Relaxed structures: La4InCl5

One point defect at a time was put into La4InCl5: La vacancy (next to 4 Cl and 2 In); Cl interstitial. The perfect cell has 30 atoms. Its lattice was held, and the atoms relaxed.

A neutral La vacancy (next to 4 Cl and 2 In) in La4InCl5 (P-1), 30-atom cell, relaxed in r2SCAN:
29
Lattice="-2.397 -4.077 8.7249 9.1701 -6.1187 -0.2806 9.1692 6.1171 -0.2788" pbc="T T T"
In 9.289 -2.519 -0.27
In 9.031 -5.604 -0.195
In 9.106 1.959 -0.138
La 12.382 -1.976 0.195
La 12.087 1.851 0.458
La 2.914 0.404 0.652
Cl 5.733 -4.058 1.145
Cl 15.141 -2.022 1.15
Cl 5.84 -0.156 1.053
La 8.749 -0.308 1.995
La 8.829 4.244 1.964
Cl 12.224 -3.878 2.38
Cl 2.589 -1.91 2.513
Cl 11.609 -0.158 2.459
Cl 8.074 1.889 4.001
Cl 7.914 -6.063 4.067
Cl 7.69 -1.887 4.318
Cl 13.321 -2.141 5.367
Cl 4.337 -0.002 5.75
La 7.107 -8.22 5.821
Cl 4.191 -4.12 5.907
La 7.137 -4.167 6.255
La 7.15 0.104 6.433
Cl 10.007 -3.92 6.759
Cl 0.925 -2.058 6.925
Cl 10.067 0.071 7.207
La 12.815 -4.213 7.561
La 3.894 -6.351 7.732
La 3.725 -1.893 7.863

A neutral La vacancy (next to 4 Cl and 2 In) in La4InCl5 (P-1), 30-atom cell, relaxed in PBEsol:
29
Lattice="-2.3637 -3.9633 8.7088 9.0287 -5.9505 -0.2851 9.0245 5.9441 -0.2841" pbc="T T T"
In 9.137 -2.426 -0.254
In 8.977 1.911 -0.151
In 8.871 -5.393 -0.147
La 12.168 -1.931 0.186
La 11.974 1.843 0.333
La 2.907 0.326 0.59
Cl 14.899 -1.953 1.09
Cl 5.787 -0.146 1.08
Cl 5.682 -4.015 1.294
La 8.631 -0.273 2.02
La 8.696 4.12 1.976
Cl 12.038 -3.81 2.315
Cl 11.466 -0.12 2.361
Cl 2.554 -1.869 2.474
Cl 7.973 1.873 3.972
Cl 7.798 -5.892 4.055
Cl 7.584 -1.834 4.302
Cl 13.132 -2.085 5.355
La 6.983 -7.987 5.818
Cl 4.229 0.006 5.769
Cl 4.095 -4.049 5.973
La 6.981 -4.048 6.212
La 7.017 0.117 6.39
Cl 9.821 -3.893 6.726
Cl 0.892 -1.961 6.947
Cl 9.882 0.072 7.073
La 12.578 -4.036 7.543
La 3.762 -6.264 7.815
La 3.66 -1.863 7.859

A neutral Cl interstitial in La4InCl5 (P-1), 30-atom cell, relaxed in r2SCAN:
31
Lattice="-2.397 -4.077 8.7249 9.1701 -6.1187 -0.2806 9.1692 6.1171 -0.2788" pbc="T T T"
In 9.022 -2.048 -0.273
In 9.081 5.871 -0.246
La 11.974 -2.069 0.437
La 12.149 2.166 0.364
La 2.993 -0.15 0.567
Cl 14.909 -2.018 0.673
Cl 5.814 -4.141 1.405
Cl 5.824 0.002 1.362
La 8.705 -4.156 1.988
La 8.715 0.101 1.973
La 8.551 3.904 2.245
Cl 11.7 0.016 2.34
Cl 11.632 -4.174 2.373
Cl 2.383 -2.002 2.707
Cl 6.278 2.332 3.862
Cl 7.969 -2.055 4.029
Cl 7.909 -6.13 4.172
Cl 9.376 1.918 4.281
Cl 13.312 -1.88 5.484
Cl 4.237 -4.162 5.675
La 7.102 0.181 5.848
Cl 4.036 0.006 5.892
La 7.1 -8.251 6.184
La 7.099 -4.045 6.188
Cl 9.921 -0.109 6.813
Cl 9.977 -4.109 7.005
Cl 0.811 -1.967 7.291
La 12.886 -3.865 7.485
La 3.714 -2.261 7.762
La 3.534 -6.103 7.89
In 6.708 -1.787 8.364

A neutral Cl interstitial in La4InCl5 (P-1), 30-atom cell, relaxed in PBEsol:
31
Lattice="-2.3637 -3.9633 8.7088 9.0287 -5.9505 -0.2851 9.0245 5.9441 -0.2841" pbc="T T T"
In 8.932 5.628 -0.244
La 11.862 -1.974 0.379
La 11.958 2.045 0.38
La 2.93 -0.117 0.611
Cl 14.718 -1.958 0.763
Cl 5.732 -4 1.322
Cl 5.729 -0.018 1.282
La 8.559 -4.05 1.978
La 8.545 0.115 1.976
Cl 11.423 -4.023 2.345
La 8.405 3.784 2.312
Cl 11.453 -0.007 2.359
Cl 2.354 -1.97 2.713
Cl 6.191 2.213 3.806
Cl 7.831 -2.002 3.986
Cl 7.727 -5.94 4.156
Cl 9.22 1.841 4.336
Cl 13.116 -1.884 5.471
Cl 4.146 -4.01 5.715
Cl 4.023 -0.002 5.828
La 7.041 0.184 5.781
La 7.003 -8.05 6.148
La 6.984 -3.902 6.158
Cl 9.795 -3.957 6.926
Cl 9.788 -0.09 6.867
Cl 0.771 -1.949 7.262
La 12.644 -3.833 7.466
La 3.519 -5.95 7.832
La 3.622 -2.112 7.769
In 6.54 -5.952 8.42
In 6.602 -1.659 8.354
